Relaxed point defects in InSiAs (Imm2)

Each is one defect in a periodic cell, named by the atoms that it adds and removes. Nearby atoms may have rearranged, and its site needn't be the most stable one. Unless it was free, the lattice is the bulk crystal's, which may come from another functional.

One interstitial Pd atom (As16In16PdSi16, charge +2), relaxed in r2SCAN+rVV10:
49
Lattice="8.1587 0 -5.9422 -8.1587 0 -5.9422 0 12.4255 0" pbc="T T T"
As -0.019 4.287 -10.563
As -0.007 8.122 -10.552
Si -0.017 0.157 -10.2
Si -2.074 0.005 -8.967
In -2.058 4.28 -8.925
In 2.037 4.289 -8.944
In -2.052 8.136 -8.907
In 2.05 8.13 -8.935
Si 2.156 12.351 -8.866
As 1.996 1.956 -7.665
As -2.036 1.954 -7.637
As 2.051 10.401 -7.588
As -1.951 10.483 -7.646
Si -6.119 6.215 -7.206
Si -2.033 6.208 -7.228
Si 2.034 6.21 -7.231
Si 6.11 6.216 -7.222
In -4.08 2.03 -5.973
In -0.018 1.969 -5.972
In 4.064 1.975 -6.003
Si -4.065 6.21 -5.981
Si 0.002 6.23 -5.966
Si 4.071 6.223 -5.971
In -3.92 10.358 -5.984
In 0.039 10.48 -5.926
In 4.026 10.467 -5.893
Pd -6.215 11.757 -5.277
As 4.082 4.265 -4.656
As -4.07 4.288 -4.62
As -0.001 4.273 -4.648
As -4.064 8.137 -4.616
As -0.004 8.186 -4.613
As 4.081 8.169 -4.609
Si 0.058 0.025 -4.291
Si 4.063 0.039 -4.299
Si -4.019 0.087 -4.276
Si -1.957 0 -3.042
Si 2.062 0.117 -3.015
In -2.022 4.301 -2.993
In 2.043 4.331 -3.025
In -2.031 8.139 -2.96
In 2.036 8.125 -2.946
As -2.081 1.958 -1.73
As 2.031 2.049 -1.668
As -2.152 10.499 -1.692
As 2.089 10.589 -1.653
In -0.115 10.248 -0.16
In -0.042 2.053 -0.063
Si -0.013 6.205 -0.042

One interstitial Pd atom (As16In16PdSi16, charge +4), loosely relaxed in r2SCAN+rVV10:
49
Lattice="8.1587 0 -5.9422 -8.1587 0 -5.9422 0 12.4255 0" pbc="T T T"
As -0.053 4.244 -10.61
As -0.063 8.164 -10.571
Si -0.027 0.001 -10.228
Si 2.015 0.052 -9.03
In 1.973 4.357 -8.973
Si -2.027 0.004 -8.93
In -2.078 4.326 -8.946
In -2.125 8.102 -8.948
In 1.955 8.082 -8.942
As -2.092 1.99 -7.653
As 2.148 1.964 -7.661
As -2.118 10.439 -7.657
As 2.222 10.529 -7.705
Si -6.152 6.209 -7.217
Si -2.096 6.209 -7.194
Si 1.992 6.202 -7.204
Si 6.094 6.217 -7.224
In -0.04 10.159 -6.198
In -0.076 2.206 -6.087
Pd 1.434 12.399 -6.091
In -4.11 1.991 -5.963
Si -0.054 6.208 -5.967
Si 4.052 6.217 -5.994
In 4.162 1.965 -5.911
Si -4.146 6.219 -5.944
In -4.109 10.418 -5.923
In -8.133 10.471 -5.938
In 4.219 10.479 -5.937
As 4.041 4.282 -4.652
As 4.032 8.166 -4.674
As -4.083 4.249 -4.631
As -0.014 4.295 -4.562
As -0.012 8.129 -4.59
As -4.091 8.159 -4.589
Si -4.078 12.417 -4.344
Si 4.108 12.418 -4.251
Si 0.09 0.04 -4.208
Si -2.074 12.418 -3.06
In 2.048 8.133 -2.968
In -2.094 4.285 -2.944
In 2.056 4.265 -2.938
In -2.061 8.151 -2.947
Si 2.1 12.393 -2.931
As -2.009 1.939 -1.738
As 2.025 1.945 -1.664
As 2.05 10.42 -1.655
As -1.949 10.488 -1.725
In -0.025 1.936 -0.027
Si -0.036 6.218 -0.029

One interstitial Pd atom (As16In16PdSi16, charge +3, atomic moments summing to 0.6 μB), loosely relaxed in r2SCAN+rVV10:
49
Lattice="8.1587 0 -5.9422 -8.1587 0 -5.9422 0 12.4255 0" pbc="T T T"
As -0.042 4.255 -10.596
As -0.059 8.17 -10.578
Si -0.013 0 -10.234
Si 2.042 0.03 -9.043
In -2.078 4.325 -8.954
In 1.988 4.346 -8.965
Si -2.015 0.002 -8.945
In -2.107 8.113 -8.947
In 1.965 8.082 -8.947
As 2.133 1.943 -7.661
As -2.103 1.988 -7.67
As -2.125 10.447 -7.658
As 2.185 10.522 -7.688
Si -6.145 6.21 -7.226
Si -2.087 6.213 -7.209
Si 1.997 6.205 -7.208
Si 6.098 6.215 -7.223
In -0.055 10.168 -6.19
In -0.083 2.193 -6.111
In -4.099 1.988 -5.965
Si -4.131 6.216 -5.953
Si -0.047 6.206 -5.974
Si 4.055 6.214 -5.993
Pd 1.408 12.395 -6.038
In 4.146 1.963 -5.922
In -4.105 10.428 -5.926
In 4.188 10.47 -5.939
As 4.042 4.276 -4.652
As 4.037 8.163 -4.667
As -4.085 4.254 -4.628
As -0.018 4.287 -4.575
As -0.009 8.125 -4.587
As -4.091 8.157 -4.599
Si -4.068 0.002 -4.343
Si 4.111 12.419 -4.256
Si 0.077 0.037 -4.171
Si -2.075 0.001 -3.041
In -2.086 4.282 -2.951
In 2.052 4.266 -2.953
In -2.066 8.146 -2.956
In 2.053 8.144 -2.964
Si 2.11 12.399 -2.927
As -2.011 1.945 -1.713
As 2.026 1.955 -1.664
As -1.977 10.482 -1.719
As 2.045 10.431 -1.647
In -0.011 1.946 -0.017
Si -0.024 6.218 -0.031
In 0.009 10.474 -0.008

One interstitial Pd atom (As32In32PdSi32), relaxed in r2SCAN+rVV10:
97
Lattice="8.1587 0 -11.8843 8.1587 0 11.8843 8.1587 -12.4255 0" pbc="T T T"
Si 16.23 -12.424 -10.128
Si 18.357 -12.424 -8.896
In 14.275 -8.167 -8.893
In 10.199 -4.262 -8.888
As 14.266 -10.467 -7.568
As 10.199 -1.962 -7.577
Si 10.199 -6.22 -7.21
Si 14.279 -6.212 -7.21
Si 12.239 -6.212 -5.953
In 12.232 -10.462 -5.913
In 16.319 -10.466 -5.927
In 8.16 -1.956 -5.927
In 12.238 -1.955 -5.926
As 12.238 -8.157 -4.604
As 16.318 -8.159 -4.611
As 8.16 -4.262 -4.612
As 12.238 -4.262 -4.612
Si 12.237 -12.424 -4.241
Si 16.321 -12.424 -4.247
Si 20.395 -12.424 -4.246
Si 14.282 -12.424 -2.993
Si 18.358 -12.424 -2.983
In 14.281 -8.159 -2.955
In 18.357 -8.167 -2.955
In 6.123 -4.263 -2.955
In 10.199 -4.255 -2.956
In 14.276 -4.265 -2.957
In 10.2 -8.151 -2.949
As 14.294 -10.471 -1.657
As 6.135 -1.951 -1.657
As 14.263 -1.951 -1.659
As 10.2 -10.473 -1.632
As 18.358 -10.472 -1.642
As 10.199 -1.95 -1.643
Si 6.12 -6.21 -1.262
Si 10.199 -6.203 -1.262
Si 14.279 -6.211 -1.262
Si 18.358 -6.219 -1.261
In 8.104 -10.451 0.034
In 16.321 -10.473 0.015
In 20.396 -10.472 0.014
In 12.296 -10.45 0.036
Si 8.16 -6.205 -0.006
Si 12.239 -6.205 -0.006
Si 16.318 -6.217 -0.006
In 4.138 -1.972 0.037
In 16.259 -1.974 0.034
In 8.162 -1.949 0.016
In 12.236 -1.949 0.014
Pd 2.04 -0.01 0.559
As 8.161 -8.152 1.342
As 12.236 -8.15 1.343
As 16.317 -8.17 1.332
As 20.399 -8.169 1.332
As 4.078 -4.271 1.343
As 8.158 -4.253 1.332
As 12.24 -4.252 1.331
As 16.32 -4.271 1.343
Si 16.335 -12.424 1.705
Si 20.382 -12.423 1.704
Si 12.325 -12.421 1.758
Si 14.331 -12.424 2.991
Si 18.359 -12.424 2.967
Si 22.386 -12.424 2.99
In 10.199 -8.159 2.996
In 14.281 -8.167 2.992
In 18.358 -8.173 2.987
In 6.123 -4.256 2.991
In 14.274 -4.255 2.992
In 10.2 -4.249 2.987
As 10.198 -10.46 4.307
As 14.29 -10.467 4.316
As 18.358 -10.472 4.306
As 6.132 -1.956 4.316
As 14.266 -1.956 4.316
As 10.2 -1.949 4.306
Si 10.199 -6.201 4.674
Si 14.279 -6.211 4.675
Si 8.16 -6.21 5.931
Si 12.239 -6.211 5.931
Si 16.319 -6.212 5.932
In 12.238 -10.467 5.958
In 16.325 -10.461 5.97
In 8.168 -1.961 5.97
In 12.232 -1.961 5.972
As 12.238 -8.16 7.273
As 16.32 -8.157 7.281
As 8.161 -4.265 7.28
As 12.237 -4.266 7.281
Si 16.321 -12.423 7.642
Si 14.276 -12.423 8.89
Si 18.358 -12.424 8.896
In 14.276 -8.158 8.928
In 10.2 -4.271 8.935
As 14.265 -10.471 10.226
As 10.2 -1.949 10.252
Si 12.239 -6.217 11.878

One interstitial Pd atom (As32In32PdSi32, charge +1, atomic moments summing to 0.6 μB), relaxed in r2SCAN+rVV10:
97
Lattice="8.1587 0 -11.8843 8.1587 0 11.8843 8.1587 -12.4255 0" pbc="T T T"
Si 16.253 -12.359 -10.173
In 14.279 -8.169 -8.91
In 10.195 -4.25 -8.903
Si 10.205 -0.031 -8.879
As 14.282 -10.485 -7.619
As 10.196 -1.971 -7.554
Si 10.194 -6.215 -7.229
Si 14.277 -6.222 -7.215
In 12.241 -10.462 -5.951
In 16.311 -10.467 -5.955
Si 12.234 -6.213 -5.969
In 8.144 -1.957 -5.922
In 12.248 -1.959 -5.922
As 12.235 -8.164 -4.631
As 16.316 -8.162 -4.623
As 8.157 -4.264 -4.624
As 12.233 -4.266 -4.624
Si 12.238 -12.412 -4.266
Si 16.317 -12.412 -4.262
Si 20.389 -12.413 -4.263
Si 14.274 -12.404 -3.01
Si 18.353 -12.408 -2.999
In 10.196 -8.159 -2.978
In 14.272 -8.162 -2.978
In 18.354 -8.168 -2.976
In 6.117 -4.277 -2.978
In 10.195 -4.256 -2.972
In 14.273 -4.279 -2.979
As 14.286 -10.464 -1.662
As 6.179 -1.943 -1.688
As 10.195 -1.945 -1.678
As 14.209 -1.942 -1.691
As 10.193 -10.459 -1.646
As 18.354 -10.463 -1.646
Si 6.115 -6.213 -1.283
Si 10.196 -6.207 -1.29
Si 14.275 -6.214 -1.282
Si 18.353 -6.228 -1.256
In 16.315 -10.471 0.004
In 20.393 -10.467 0.004
In 8.122 -10.425 -0.004
In 12.26 -10.428 0.001
Si 8.159 -6.198 -0.035
Si 12.232 -6.198 -0.034
Si 16.304 -6.234 -0.019
In 4.205 -2.055 -0.02
In 16.182 -2.064 -0.025
In 8.191 -1.952 0.005
In 12.199 -1.951 0.006
Pd 2.024 -0.54 0.624
As 16.31 -8.175 1.328
As 20.397 -8.172 1.328
As 8.156 -8.134 1.319
As 12.235 -8.134 1.32
As 4.089 -4.29 1.344
As 8.158 -4.253 1.311
As 12.233 -4.253 1.311
As 16.3 -4.293 1.345
Si 12.294 -12.364 1.716
Si 8.182 -0.002 1.685
Si 12.212 0 1.684
Si 6.166 -0.034 2.95
Si 14.229 -0.034 2.949
Si 18.356 -12.424 2.956
In 14.271 -8.169 2.976
In 18.354 -8.172 2.976
In 10.196 -8.145 2.962
In 6.142 -4.273 2.988
In 10.196 -4.253 2.971
In 14.247 -4.27 2.99
As 14.269 -10.484 4.267
As 18.355 -10.472 4.288
As 10.193 -10.447 4.27
As 6.123 -1.969 4.298
As 10.196 -1.954 4.289
As 14.268 -1.967 4.3
Si 10.194 -6.201 4.664
Si 14.271 -6.221 4.67
In 12.237 -10.469 5.927
In 16.31 -10.46 5.933
Si 8.16 -6.214 5.923
Si 12.229 -6.214 5.922
Si 16.314 -6.212 5.916
In 8.166 -1.953 5.95
In 12.224 -1.952 5.951
As 12.232 -8.163 7.259
As 16.314 -8.162 7.254
As 8.165 -4.253 7.273
As 12.225 -4.254 7.272
Si 16.311 -12.413 7.617
Si 14.274 -12.403 8.871
Si 18.354 -12.399 8.865
In 14.276 -8.159 8.904
In 10.196 -4.305 8.935
As 14.259 -10.461 10.217
As 10.197 -1.915 10.236
Si 12.244 -6.231 11.864
